Relaxed point defects in Ca10As2S7 (Cmc21)

Each is one defect in a periodic cell, named by the atoms that it adds and removes. Nearby atoms may have rearranged, and its site needn't be the most stable one. Unless it was free, the lattice is the bulk crystal's, which may come from another functional.

One S vacancy (As12Ca60S41), relaxed in r2SCAN:
113
Lattice="-6.1113 -6.7385 0 6.1113 -6.7385 0 0 0 34.0873" pbc="T T T"
Ca 0 -13.329 0.021
Ca -2.036 -6.594 0.02
Ca 2.036 -6.594 0.02
S -4.076 -4.769 0.868
S 0 -4.768 0.86
S 4.076 -4.769 0.868
Ca 0 -9.671 1.725
Ca -2.037 -2.931 1.725
Ca 2.037 -2.931 1.725
S -2.032 -7.842 2.527
S 2.032 -7.842 2.527
S 0 -1.085 2.528
Ca -4.058 -6.031 3.481
Ca 0 -6.022 3.483
Ca 4.058 -6.031 3.481
S -2.037 -4.149 4.28
S 2.037 -4.149 4.28
Ca -2.044 -9.016 5.091
Ca 2.044 -9.016 5.091
Ca 0 -2.274 5.076
As -4.08 -7.29 6.186
As 0 -7.293 6.177
As 4.08 -7.29 6.186
Ca 0 -12.078 6.764
Ca -2.044 -5.366 6.787
Ca 2.044 -5.366 6.787
Ca -4.079 -8.801 8.579
Ca 0 -8.816 8.559
Ca 4.079 -8.801 8.579
As 0 -4.061 8.846
As -2.044 -10.794 8.867
As 2.044 -10.794 8.867
Ca 0 -12.355 10.327
Ca -2.034 -5.618 10.333
Ca 2.034 -5.618 10.333
S 0 -7.516 11.044
S -4.075 -7.512 11.052
S 4.075 -7.512 11.052
Ca -2.037 -9.364 11.872
Ca 2.037 -9.364 11.872
Ca 0 -2.622 11.881
S 0 -11.165 12.787
S -2.035 -4.426 12.788
S 2.035 -4.426 12.788
Ca -4.074 -6.288 13.661
Ca 0 -6.291 13.66
Ca 4.074 -6.288 13.661
S -2.038 -8.119 14.448
S 2.038 -8.119 14.448
S 0 -1.379 14.45
Ca 0 -9.939 15.361
Ca -2.037 -3.2 15.363
Ca 2.037 -3.2 15.363
S -4.074 -5.04 16.176
S 0 -5.041 16.175
S 4.074 -5.04 16.176
Ca -2.037 -6.882 17.058
Ca 2.037 -6.882 17.058
Ca 0 -0.143 17.059
S -4.074 -8.705 17.901
S 0 -8.706 17.901
S 4.074 -8.705 17.901
Ca -2.037 -10.543 18.765
Ca 2.037 -10.543 18.765
Ca 0 -3.805 18.765
S 0 -12.378 19.565
S -2.037 -5.64 19.565
S 2.037 -5.64 19.565
Ca -4.074 -7.453 20.524
Ca 0 -7.453 20.524
Ca 4.074 -7.453 20.524
S -2.037 -9.323 21.33
S 2.037 -9.323 21.33
S 0 -2.584 21.33
Ca 0 -11.203 22.117
Ca -2.037 -4.465 22.117
Ca 2.037 -4.465 22.117
As -4.074 -6.178 23.238
As 0 -6.178 23.238
As 4.074 -6.178 23.238
Ca -2.037 -8.102 23.835
Ca 2.037 -8.102 23.835
Ca 0 -1.363 23.835
Ca -4.074 -4.668 25.624
Ca 0 -4.668 25.624
Ca 4.074 -4.668 25.624
As 0 -9.415 25.907
As -2.037 -2.676 25.907
As 2.037 -2.676 25.907
Ca -2.037 -7.856 27.381
Ca 2.037 -7.856 27.381
Ca 0 -1.117 27.38
S -4.074 -5.96 28.101
S 0 -5.96 28.101
S 4.074 -5.96 28.101
Ca 0 -10.849 28.924
Ca -2.037 -4.111 28.924
Ca 2.037 -4.111 28.924
S -2.037 -9.048 29.838
S 2.037 -9.048 29.838
S 0 -2.309 29.837
Ca -4.074 -7.185 30.709
Ca 0 -7.186 30.71
Ca 4.074 -7.185 30.709
S 0 -12.094 31.5
S -2.037 -5.356 31.5
S 2.037 -5.356 31.5
Ca -2.038 -10.275 32.411
Ca 2.038 -10.275 32.411
Ca 0 -3.535 32.409
S -4.074 -8.433 33.225
S 0 -8.438 33.229
S 4.074 -8.433 33.225
